Relaxed structures: R32 Ni3S2(01-12) on Pm-3m LaB6(111)

5 cells of Ni3S2(01-12) on 4 of LaB6(111), with [2-1-10] along [10-1]; the film is strained by +3.6% and +1.1% in the plane and −2.0% along its normal. The learned potential PET-MAD placed the film on the substrate, for up to three pairs of terminations. DFT then relaxed up to 6 Å on each side of the interface, with the rest of the substrate held and the rest of the film rigid, and the same atoms of each slab alone.

The interface (120 B, 20 La, 75 Ni and 50 S atoms), relaxed in r2SCAN+rVV10:
265
Lattice="5.8659 0 0 0 20.3201 0 0 0 38.4" pbc="T T F"
B 0.809 0.465 7.01
B 5.06 0.463 7.015
B 2.936 4.149 7.012
B 2.127 5.543 7.015
B 3.742 5.545 7.01
B 0.003 9.229 7.012
B 0.809 10.625 7.01
B 5.06 10.623 7.015
B 2.936 14.309 7.012
B 2.127 15.703 7.015
B 3.742 15.705 7.01
B 0.003 19.389 7.012
La 5.859 3.385 7.42
La 2.926 8.465 7.42
La 5.859 13.545 7.42
La 2.926 18.625 7.42
B 2.072 1.197 7.742
B 3.797 1.196 7.742
B 2.934 2.686 7.737
B 0.864 6.276 7.742
B 5.005 6.277 7.742
B 0.001 7.766 7.737
B 2.072 11.357 7.742
B 3.797 11.356 7.742
B 2.934 12.846 7.737
B 0.864 16.436 7.742
B 5.005 16.437 7.742
B 0.001 17.926 7.737
B 2.933 0.692 9.224
B 2.064 2.196 9.221
B 3.801 2.195 9.223
B 0 5.772 9.224
B 0.868 7.275 9.223
B 4.997 7.276 9.221
B 2.933 10.852 9.224
B 2.064 12.356 9.221
B 3.801 12.355 9.223
B 0 15.932 9.224
B 0.868 17.435 9.223
B 4.997 17.436 9.221
La 2.936 5.074 9.778
La 0.003 10.154 9.778
La 2.936 15.234 9.778
La 0.003 20.314 9.778
B 0.879 2.88 10.197
B 4.985 2.88 10.198
B 5.864 4.404 10.199
B 2.052 7.96 10.198
B 3.812 7.96 10.197
B 2.931 9.484 10.199
B 0.879 13.04 10.197
B 4.985 13.04 10.198
B 5.864 14.564 10.199
B 2.052 18.12 10.198
B 3.812 18.12 10.197
B 2.931 19.644 10.199
B 0 2.37 11.642
B 0.881 3.895 11.642
B 4.985 3.895 11.642
B 2.933 7.45 11.642
B 2.052 8.975 11.642
B 3.814 8.975 11.642
B 0 12.53 11.642
B 0.881 14.055 11.642
B 4.985 14.055 11.642
B 2.933 17.61 11.642
B 2.052 19.135 11.642
B 3.814 19.135 11.642
La 2.933 1.693 12.121
La 0 6.773 12.121
La 2.933 11.853 12.121
La 0 16.933 12.121
B 0.002 1.004 12.607
B 2.057 4.566 12.623
B 3.814 4.564 12.62
B 2.938 6.093 12.618
B 0.873 9.661 12.605
B 4.981 9.662 12.604
B 5.858 11.182 12.603
B 2.052 14.741 12.612
B 3.812 14.736 12.609
B 2.935 16.259 12.602
B 0.882 19.799 12.621
B 4.994 19.792 12.62
B 0.876 0.505 14.044
B 4.99 0.495 14.038
B 3.826 5.585 14.047
B 5.857 9.168 14.042
B 0.866 10.685 14.033
B 4.971 10.687 14.038
B 2.929 14.244 14.049
B 2.063 15.768 14.041
B 3.824 15.765 14.03
B 2.94 4.061 14.075
B 2.067 5.589 14.056
B 0.014 19.306 14.084
La 0.008 3.358 14.499
La 2.929 8.48 14.559
La 5.834 13.566 14.555
La 2.96 18.62 14.57
B 2.044 1.176 15.004
B 3.814 1.164 14.989
B 2.937 2.675 15.024
B 0.896 6.293 15.004
B 5.008 6.288 14.988
B 0.005 7.817 14.995
B 2.035 11.365 14.992
B 3.784 11.376 14.994
B 2.907 12.896 15.019
B 5 16.449 14.997
B 0.908 16.451 15.02
B 0.039 17.958 15.08
B 2.928 0.557 16.38
B 3.831 2.132 16.448
B 0.01 5.788 16.417
B 0.899 7.32 16.437
B 4.964 7.305 16.414
B 2.897 10.873 16.437
B 2 12.36 16.445
B 5.865 15.819 16.366
B 2.082 2.143 16.49
B 3.765 12.366 16.468
B 4.981 17.385 16.493
B 0.895 17.374 16.56
La 5.82 10.209 16.962
La 2.901 15.18 16.97
B 0.036 4.327 17.082
La 2.917 5.048 17.063
La 0.047 20.277 17.116
B 0.84 2.892 17.218
B 5.086 2.861 17.157
B 3.758 8.03 17.246
B 2.883 9.467 17.246
B 5.844 14.47 17.288
B 2.93 19.529 17.319
B 2.072 8.046 17.359
B 0.781 13.019 17.375
B 4.932 13.058 17.434
B 3.788 18.082 17.382
B 2.128 18.08 17.451
Ni 3.045 1.274 18.316
Ni 5.609 16.283 18.348
Ni 0.078 7.457 18.354
Ni 5.689 3.646 18.882
Ni 3.369 8.748 19.099
Ni 5.842 12.172 19.086
Ni 3.241 17.209 19.197
Ni 3.664 13.018 19.273
Ni 3.601 4.823 19.758
S 4.263 10.768 19.826
S 4.177 15.152 19.761
S 1.378 0.589 19.9
S 4.061 2.608 19.891
S 4.335 6.801 19.862
S 1.211 16.93 19.948
Ni 4.912 0.575 19.976
S 1.246 8.604 19.995
S 1.626 13.021 19.988
S 1.364 4.621 20.11
S 4.23 18.896 20.141
Ni 0.476 14.874 20.478
Ni 0.494 18.912 20.598
Ni 0.559 6.61 20.668
Ni 0.449 10.541 20.687
Ni 0.527 2.455 20.765
Ni 2.784 7.662 21.315
Ni 2.753 11.698 21.285
Ni 2.688 15.874 21.313
Ni 2.712 19.884 21.375
Ni 2.689 3.448 21.464
Ni 0.488 12.741 21.946
Ni 0.49 4.579 22.129
Ni 0.542 8.624 22.131
Ni 0.469 16.843 22.08
Ni 0.501 0.513 22.169
S 1.272 10.711 22.72
S 1.217 14.789 22.68
S 4.174 0.488 22.81
S 4.175 4.512 22.785
S 1.276 6.612 22.787
S 4.206 8.599 22.775
S 4.196 12.67 22.759
S 4.165 16.722 22.784
S 1.252 18.819 22.785
S 1.233 2.504 22.859
Ni 3.426 6.549 23.433
Ni 3.436 10.622 23.422
Ni 3.406 14.686 23.406
Ni 3.409 2.469 23.505
Ni 3.402 18.753 23.451
Ni 5.634 3.498 24.169
Ni 5.634 7.562 24.169
Ni 5.634 11.626 24.169
Ni 5.634 15.69 24.169
Ni 5.634 19.754 24.169
Ni 3.417 0.468 24.886
Ni 3.417 4.532 24.886
Ni 3.417 8.596 24.886
Ni 3.417 12.66 24.886
Ni 3.417 16.724 24.886
S 1.236 0.413 25.578
S 4.172 2.489 25.559
S 1.236 4.478 25.578
S 4.172 6.553 25.559
S 1.236 8.542 25.578
S 4.172 10.617 25.559
S 1.236 12.606 25.578
S 4.172 14.681 25.559
S 1.236 16.67 25.578
S 4.172 18.745 25.559
Ni 0.494 2.44 26.251
Ni 0.494 6.504 26.251
Ni 0.494 10.568 26.251
Ni 0.494 14.632 26.251
Ni 0.494 18.696 26.251
Ni 2.707 3.428 26.984
Ni 2.707 7.492 26.984
Ni 2.707 11.556 26.984
Ni 2.707 15.62 26.984
Ni 2.707 19.684 26.984
Ni 0.481 0.412 27.672
Ni 0.481 4.476 27.672
Ni 0.481 8.54 27.672
Ni 0.481 12.604 27.672
Ni 0.481 16.668 27.672
S 1.234 2.422 28.334
S 1.234 6.487 28.334
S 1.234 10.551 28.334
S 1.234 14.615 28.334
S 1.234 18.679 28.334
S 4.159 0.289 28.398
S 4.159 4.354 28.398
S 4.159 8.418 28.398
S 4.159 12.482 28.398
S 4.159 16.546 28.398
Ni 3.419 2.28 29.094
Ni 3.419 6.344 29.094
Ni 3.419 10.408 29.094
Ni 3.419 14.472 29.094
Ni 3.419 18.536 29.094
Ni 5.634 3.4 29.744
Ni 5.634 7.464 29.744
Ni 5.634 11.528 29.744
Ni 5.634 15.592 29.744
Ni 5.634 19.656 29.744
Ni 3.401 0.199 30.594
Ni 3.401 4.263 30.594
Ni 3.401 8.327 30.594
Ni 3.401 12.391 30.594
Ni 3.401 16.455 30.594
S 4.285 2.238 31.11
S 4.285 6.302 31.11
S 4.285 10.366 31.11
S 4.285 14.43 31.11
S 4.285 18.494 31.11
S 1.305 3.964 31.318
S 1.305 8.028 31.318
S 1.305 12.092 31.318
S 1.305 16.156 31.318
S 1.305 20.22 31.318
Ni 0.552 1.878 31.44
Ni 0.552 5.942 31.44
Ni 0.552 10.006 31.44
Ni 0.552 14.07 31.44
Ni 0.552 18.134 31.44

The strained slab of R32 Ni3S2(01-12) alone (75 Ni and 50 S atoms), relaxed in r2SCAN+rVV10:
125
Lattice="5.8659 0 0 0 20.3201 0 0 0 25.6" pbc="T T F"
S 4.726 2.35 6.757
S 4.727 6.412 6.761
S 4.73 10.477 6.754
S 4.73 14.539 6.756
S 4.723 18.603 6.762
S 1.484 0.188 7.336
S 1.5 4.251 7.334
S 1.493 8.317 7.333
S 1.502 12.381 7.335
S 1.493 16.444 7.333
Ni 5.188 4.344 7.447
Ni 5.189 12.47 7.445
Ni 5.169 0.278 7.463
Ni 5.18 8.407 7.455
Ni 5.18 16.534 7.455
Ni 3.099 1.457 7.664
Ni 3.115 5.513 7.691
Ni 3.108 9.583 7.674
Ni 3.118 13.641 7.688
Ni 3.105 17.709 7.685
Ni 0.71 2.3 8.01
Ni 0.718 6.359 8.009
Ni 0.715 10.426 8.008
Ni 0.719 14.486 8.007
Ni 0.711 18.552 8.013
Ni 2.799 3.457 8.95
Ni 2.803 7.531 8.945
Ni 2.802 15.654 8.946
Ni 2.805 19.726 8.943
Ni 2.8 11.588 8.95
Ni 0.56 0.323 9.604
Ni 0.556 4.386 9.603
Ni 0.558 8.451 9.604
Ni 0.555 12.513 9.603
Ni 0.559 16.578 9.605
S 1.332 6.41 10.249
S 1.331 14.537 10.249
S 1.334 18.604 10.249
S 4.282 0.28 10.277
S 1.331 2.345 10.252
S 4.278 4.342 10.276
S 4.281 8.408 10.277
S 1.331 10.472 10.251
S 4.279 12.471 10.277
S 4.281 16.535 10.276
Ni 3.495 2.281 10.957
Ni 3.495 6.347 10.953
Ni 3.495 10.409 10.956
Ni 3.495 14.474 10.954
Ni 3.497 18.54 10.952
Ni 5.729 3.29 11.67
Ni 5.729 7.354 11.67
Ni 5.729 11.418 11.67
Ni 5.729 15.482 11.67
Ni 5.729 19.546 11.67
Ni 3.512 0.26 12.386
Ni 3.512 4.324 12.386
Ni 3.512 8.388 12.386
Ni 3.512 12.452 12.386
Ni 3.512 16.516 12.386
S 1.331 0.206 13.078
S 4.267 2.281 13.06
S 1.331 4.27 13.078
S 4.267 6.345 13.06
S 1.331 8.334 13.078
S 4.267 10.409 13.06
S 1.331 12.398 13.078
S 4.267 14.473 13.06
S 1.331 16.462 13.078
S 4.267 18.537 13.06
Ni 0.589 2.232 13.751
Ni 0.589 6.296 13.751
Ni 0.589 10.36 13.751
Ni 0.589 14.424 13.751
Ni 0.589 18.488 13.751
Ni 2.803 3.22 14.485
Ni 2.803 7.284 14.485
Ni 2.803 11.348 14.485
Ni 2.803 15.412 14.485
Ni 2.803 19.476 14.485
Ni 0.576 0.205 15.173
Ni 0.576 4.269 15.173
Ni 0.576 8.333 15.173
Ni 0.576 12.397 15.173
Ni 0.576 16.461 15.173
S 1.329 2.215 15.834
S 1.329 6.279 15.834
S 1.329 10.343 15.834
S 1.329 14.407 15.834
S 1.329 18.471 15.834
S 4.254 0.082 15.898
S 4.254 4.146 15.898
S 4.254 8.21 15.898
S 4.254 12.274 15.898
S 4.254 16.338 15.898
Ni 3.514 2.072 16.594
Ni 3.514 6.136 16.594
Ni 3.514 10.2 16.594
Ni 3.514 14.264 16.594
Ni 3.514 18.328 16.594
Ni 5.729 3.192 17.245
Ni 5.729 7.256 17.245
Ni 5.729 11.32 17.245
Ni 5.729 15.384 17.245
Ni 5.729 19.448 17.245
Ni 3.496 4.055 18.094
Ni 3.496 8.119 18.094
Ni 3.496 12.183 18.094
Ni 3.496 16.247 18.094
Ni 3.496 20.311 18.094
S 4.38 2.03 18.61
S 4.38 6.095 18.61
S 4.38 10.159 18.61
S 4.38 14.223 18.61
S 4.38 18.287 18.61
S 1.401 3.756 18.818
S 1.401 7.82 18.818
S 1.401 11.884 18.818
S 1.401 15.948 18.818
S 1.401 20.012 18.818
Ni 0.647 1.67 18.941
Ni 0.647 5.734 18.941
Ni 0.647 9.798 18.941
Ni 0.647 13.862 18.941
Ni 0.647 17.926 18.941

The interface (120 B, 20 La, 75 Ni and 50 S atoms), relaxed in r2SCAN+rVV10:
265
Lattice="5.8659 0 0 0 20.3201 0 0 0 38.4" pbc="T T F"
B 0.809 0.465 7.25
B 5.06 0.463 7.255
B 2.936 4.149 7.252
B 2.127 5.543 7.255
B 3.742 5.545 7.25
B 0.003 9.229 7.252
B 0.809 10.625 7.25
B 5.06 10.623 7.255
B 2.936 14.309 7.252
B 2.127 15.703 7.255
B 3.742 15.705 7.25
B 0.003 19.389 7.252
La 5.859 3.385 7.661
La 2.926 8.465 7.661
La 5.859 13.545 7.661
La 2.926 18.625 7.661
B 2.072 1.197 7.982
B 3.797 1.196 7.983
B 2.934 2.686 7.978
B 0.864 6.276 7.983
B 5.005 6.277 7.982
B 0.001 7.766 7.978
B 2.072 11.357 7.982
B 3.797 11.356 7.983
B 2.934 12.846 7.978
B 0.864 16.436 7.983
B 5.005 16.437 7.982
B 0.001 17.926 7.978
B 2.933 0.692 9.464
B 2.064 2.196 9.461
B 3.801 2.195 9.463
B 0 5.772 9.464
B 0.868 7.275 9.463
B 4.997 7.276 9.461
B 2.933 10.852 9.464
B 2.064 12.356 9.461
B 3.801 12.355 9.463
B 0 15.932 9.464
B 0.868 17.435 9.463
B 4.997 17.436 9.461
La 2.936 5.074 10.018
La 0.003 10.154 10.018
La 2.936 15.234 10.018
La 0.003 20.314 10.018
B 0.879 2.88 10.438
B 4.985 2.88 10.438
B 5.864 4.404 10.439
B 2.052 7.96 10.438
B 3.812 7.96 10.438
B 2.931 9.484 10.439
B 0.879 13.04 10.438
B 4.985 13.04 10.438
B 5.864 14.564 10.439
B 2.052 18.12 10.438
B 3.812 18.12 10.438
B 2.931 19.644 10.439
B 0 2.37 11.883
B 0.881 3.895 11.883
B 4.985 3.895 11.883
B 2.933 7.45 11.883
B 2.052 8.975 11.883
B 3.814 8.975 11.883
B 0 12.53 11.883
B 0.881 14.055 11.883
B 4.985 14.055 11.883
B 2.933 17.61 11.883
B 2.052 19.135 11.883
B 3.814 19.135 11.883
La 2.933 1.693 12.361
La 0 6.773 12.361
La 2.933 11.853 12.361
La 0 16.933 12.361
B 2.052 4.576 12.849
B 2.059 14.719 12.837
B 3.808 14.713 12.833
B 2.935 16.244 12.828
B 4.985 19.816 12.844
B 5.859 1.022 12.855
B 3.813 4.574 12.854
B 2.935 6.103 12.861
B 4.987 9.647 12.876
B 0.887 9.651 12.876
B 0.003 11.178 12.874
B 0.881 19.827 12.852
B 3.822 15.735 14.243
B 0.85 0.516 14.308
B 4.959 0.5 14.282
B 2.922 4.067 14.278
B 2.048 5.577 14.288
B 3.809 5.581 14.302
B 0.009 9.129 14.32
B 0.888 10.673 14.321
B 4.988 10.669 14.323
B 2.941 14.219 14.282
B 2.074 15.733 14.264
B 0 19.302 14.274
La 2.935 18.619 14.677
La 5.825 3.379 14.791
La 2.963 8.472 14.796
La 0.005 13.543 14.76
B 3.767 1.197 15.232
B 2.888 2.729 15.249
B 0.892 16.389 15.204
B 5.018 16.394 15.165
B 0.031 17.911 15.182
B 2.015 1.21 15.28
B 0.872 6.2 15.281
B 4.993 6.226 15.289
B 0.021 7.751 15.29
B 2.047 11.388 15.31
B 3.828 11.38 15.308
B 2.935 12.897 15.287
B 3.849 2.216 16.625
B 5.848 15.878 16.631
B 4.989 17.401 16.561
B 2.916 0.72 16.708
B 2.053 2.268 16.725
B 0.917 7.226 16.71
B 5.021 7.22 16.736
B 2.95 10.868 16.745
B 3.818 12.406 16.742
B 0.849 17.394 16.658
B 0.009 5.699 16.762
B 2.05 12.419 16.771
La 2.921 5.093 17.232
La 2.908 15.354 17.155
B 3.743 18.142 17.246
La 0.073 10.093 17.252
La 5.83 20.23 17.266
B 2.094 18.155 17.407
B 2.905 19.562 17.379
B 2.901 9.393 17.484
B 5.063 2.771 17.572
B 2.118 7.949 17.608
B 5.759 14.551 17.62
B 3.857 7.941 17.662
B 0.862 13.129 17.742
B 0.861 2.825 17.815
B 5.812 4.342 17.811
B 4.95 13.07 17.825
Ni 3.61 2.019 18.766
Ni 3.479 10.558 19.032
Ni 3.425 18.555 19.125
Ni 4.56 14.559 19.349
S 4.406 4.038 19.399
Ni 2.915 7.293 19.393
S 4.534 8.68 19.515
S 1.436 1.953 19.617
Ni 0.834 4.073 19.701
S 4.521 12.391 19.666
S 1.568 14.403 19.674
S 4.358 0.131 19.802
S 1.249 6.171 19.827
S 1.468 10.362 19.817
S 4.38 16.624 19.819
S 1.345 18.425 19.857
Ni 0.809 12.408 20.177
Ni 0.696 8.315 20.302
Ni 0.592 0.108 20.418
Ni 0.633 16.428 20.375
Ni 2.848 5.195 21.002
Ni 2.984 13.391 21.023
Ni 2.887 1.149 21.101
Ni 2.902 9.255 21.118
Ni 2.836 17.403 21.19
Ni 0.663 2.219 21.729
Ni 0.668 10.364 21.835
Ni 0.69 14.379 21.758
Ni 0.615 6.245 21.864
Ni 0.646 18.453 21.919
S 1.431 4.177 22.424
S 4.31 6.145 22.447
S 1.453 12.381 22.444
S 1.415 0.164 22.517
S 4.354 2.147 22.487
S 1.408 8.283 22.491
S 4.349 10.245 22.512
S 4.356 14.31 22.508
S 1.398 16.363 22.532
S 4.341 18.377 22.557
Ni 3.574 4.134 23.14
Ni 3.58 0.08 23.183
Ni 3.584 8.168 23.167
Ni 3.596 12.262 23.151
Ni 3.568 16.305 23.198
Ni 5.8 1.12 23.866
Ni 5.791 5.13 23.877
Ni 5.803 9.227 23.885
Ni 5.819 13.282 23.859
Ni 5.787 17.324 23.917
Ni 3.584 2.103 24.605
Ni 3.584 6.167 24.605
Ni 3.584 10.231 24.605
Ni 3.584 14.295 24.605
Ni 3.584 18.359 24.605
S 4.339 0.061 25.279
S 1.403 2.049 25.297
S 4.339 4.125 25.279
S 1.403 6.113 25.297
S 4.339 8.189 25.279
S 1.403 10.177 25.297
S 4.339 12.253 25.279
S 1.403 14.241 25.297
S 4.339 16.317 25.279
S 1.403 18.305 25.297
Ni 0.661 0.012 25.97
Ni 0.661 4.076 25.97
Ni 0.661 8.14 25.97
Ni 0.661 12.204 25.97
Ni 0.661 16.268 25.97
Ni 2.868 1.03 26.689
Ni 2.868 5.094 26.689
Ni 2.868 9.158 26.689
Ni 2.868 13.222 26.689
Ni 2.868 17.287 26.689
Ni 0.653 2.032 27.414
Ni 0.653 6.096 27.414
Ni 0.653 10.161 27.414
Ni 0.653 14.225 27.414
Ni 0.653 18.288 27.414
S 4.369 1.957 28.085
S 1.411 4.055 28.061
S 4.369 6.021 28.085
S 1.411 8.119 28.061
S 4.369 10.085 28.085
S 1.411 12.183 28.061
S 4.369 14.149 28.085
S 1.411 16.247 28.061
S 4.369 18.213 28.085
S 1.411 20.311 28.061
Ni 3.619 4.009 28.763
Ni 3.619 8.073 28.763
Ni 3.619 12.137 28.763
Ni 3.619 16.201 28.763
Ni 3.619 20.265 28.763
Ni 5.863 0.892 29.558
Ni 5.863 4.956 29.558
Ni 5.863 9.02 29.558
Ni 5.863 13.084 29.558
Ni 5.863 17.148 29.558
Ni 3.627 1.99 30.225
Ni 3.627 6.054 30.225
Ni 3.627 10.118 30.225
Ni 3.627 14.182 30.225
Ni 3.627 18.246 30.225
S 4.211 0.048 30.929
S 4.211 4.112 30.929
S 4.211 8.176 30.929
S 4.211 12.24 30.929
S 4.211 16.305 30.929
Ni 2.112 3.768 30.956
Ni 2.112 7.832 30.956
Ni 2.112 11.896 30.956
Ni 2.112 15.96 30.956
Ni 2.112 20.024 30.956
S 1.534 1.7 31.091
S 1.534 5.764 31.091
S 1.534 9.828 31.091
S 1.534 13.892 31.091
S 1.534 17.956 31.091
Ni 5.763 2.876 31.175
Ni 5.763 6.939 31.175
Ni 5.763 11.004 31.175
Ni 5.763 15.068 31.175
Ni 5.763 19.131 31.175

The strained slab of R32 Ni3S2(01-12) alone (75 Ni and 50 S atoms), relaxed in r2SCAN+rVV10:
125
Lattice="5.8659 0 0 0 20.3201 0 0 0 25.6" pbc="T T F"
Ni 3.656 10.349 6.861
S 4.346 4.176 7.143
S 4.347 16.362 7.13
S 4.341 0.102 7.151
S 4.427 8.327 7.225
S 4.38 12.278 7.21
S 1.356 2.092 7.283
S 1.372 6.154 7.283
S 1.505 10.203 7.291
S 1.382 14.287 7.288
S 1.359 18.347 7.286
Ni 5.012 14.307 7.53
Ni 4.989 2.119 7.604
Ni 4.999 6.201 7.553
Ni 4.988 18.372 7.616
Ni 0.626 0.074 7.891
Ni 0.622 4.14 7.877
Ni 0.654 8.228 7.912
Ni 0.633 12.242 7.885
Ni 0.626 16.331 7.872
Ni 2.898 1.049 8.575
Ni 2.902 5.112 8.58
Ni 2.915 13.275 8.587
Ni 2.9 17.297 8.571
Ni 2.904 9.118 8.718
Ni 0.751 6.168 9.441
Ni 0.709 10.233 9.375
Ni 0.74 14.318 9.436
Ni 0.768 2.123 9.453
Ni 0.771 18.38 9.454
S 4.384 2.033 10.047
S 1.466 12.262 10.045
S 4.381 18.288 10.047
S 1.496 0.084 10.079
S 1.495 4.143 10.076
S 4.381 6.091 10.054
S 1.466 8.177 10.096
S 4.385 10.151 10.1
S 4.378 14.233 10.073
S 1.486 16.338 10.072
Ni 3.627 4.056 10.745
Ni 3.617 12.183 10.739
Ni 3.627 20.317 10.745
Ni 3.623 8.099 10.779
Ni 3.623 16.256 10.75
Ni 5.839 1.014 11.473
Ni 5.842 5.071 11.473
Ni 5.848 9.146 11.466
Ni 5.836 13.204 11.467
Ni 5.838 17.276 11.474
Ni 3.619 2.03 12.19
Ni 3.619 6.094 12.19
Ni 3.619 10.158 12.19
Ni 3.619 14.222 12.19
Ni 3.619 18.286 12.19
S 1.438 1.976 12.882
S 4.374 4.051 12.863
S 1.438 6.04 12.882
S 4.374 8.115 12.863
S 1.438 10.104 12.882
S 4.374 12.179 12.863
S 1.438 14.168 12.882
S 4.374 16.243 12.863
S 1.438 18.232 12.882
S 4.374 20.307 12.863
Ni 0.696 4.002 13.554
Ni 0.696 8.066 13.554
Ni 0.696 12.13 13.554
Ni 0.696 16.194 13.554
Ni 0.696 20.258 13.554
Ni 2.903 0.957 14.273
Ni 2.903 5.021 14.273
Ni 2.903 9.085 14.273
Ni 2.903 13.149 14.273
Ni 2.903 17.213 14.273
Ni 0.688 1.959 14.998
Ni 0.688 6.023 14.998
Ni 0.688 10.087 14.998
Ni 0.688 14.151 14.998
Ni 0.688 18.215 14.998
S 1.446 3.982 15.645
S 1.446 8.046 15.645
S 1.446 12.11 15.645
S 1.446 16.174 15.645
S 1.446 20.238 15.645
S 4.404 1.884 15.669
S 4.404 5.948 15.669
S 4.404 10.012 15.669
S 4.404 14.076 15.669
S 4.404 18.14 15.669
Ni 3.654 3.936 16.347
Ni 3.654 8 16.347
Ni 3.654 12.064 16.347
Ni 3.654 16.128 16.347
Ni 3.654 20.192 16.347
Ni 0.032 0.819 17.142
Ni 0.032 4.883 17.142
Ni 0.032 8.947 17.142
Ni 0.032 13.011 17.142
Ni 0.032 17.075 17.142
Ni 3.662 1.916 17.809
Ni 3.662 5.98 17.809
Ni 3.662 10.044 17.809
Ni 3.662 14.108 17.809
Ni 3.662 18.172 17.809
Ni 2.147 3.694 18.54
S 4.246 4.039 18.513
Ni 2.147 7.758 18.54
S 4.246 8.103 18.513
Ni 2.147 11.822 18.54
S 4.246 12.167 18.513
Ni 2.147 15.886 18.54
S 4.246 16.231 18.513
Ni 2.147 19.951 18.54
S 4.246 20.295 18.513
S 1.569 1.627 18.675
S 1.569 5.691 18.675
S 1.569 9.755 18.675
S 1.569 13.819 18.675
S 1.569 17.883 18.675
Ni 5.798 2.802 18.759
Ni 5.798 6.866 18.759
Ni 5.798 10.93 18.759
Ni 5.798 14.994 18.759
Ni 5.798 19.058 18.759
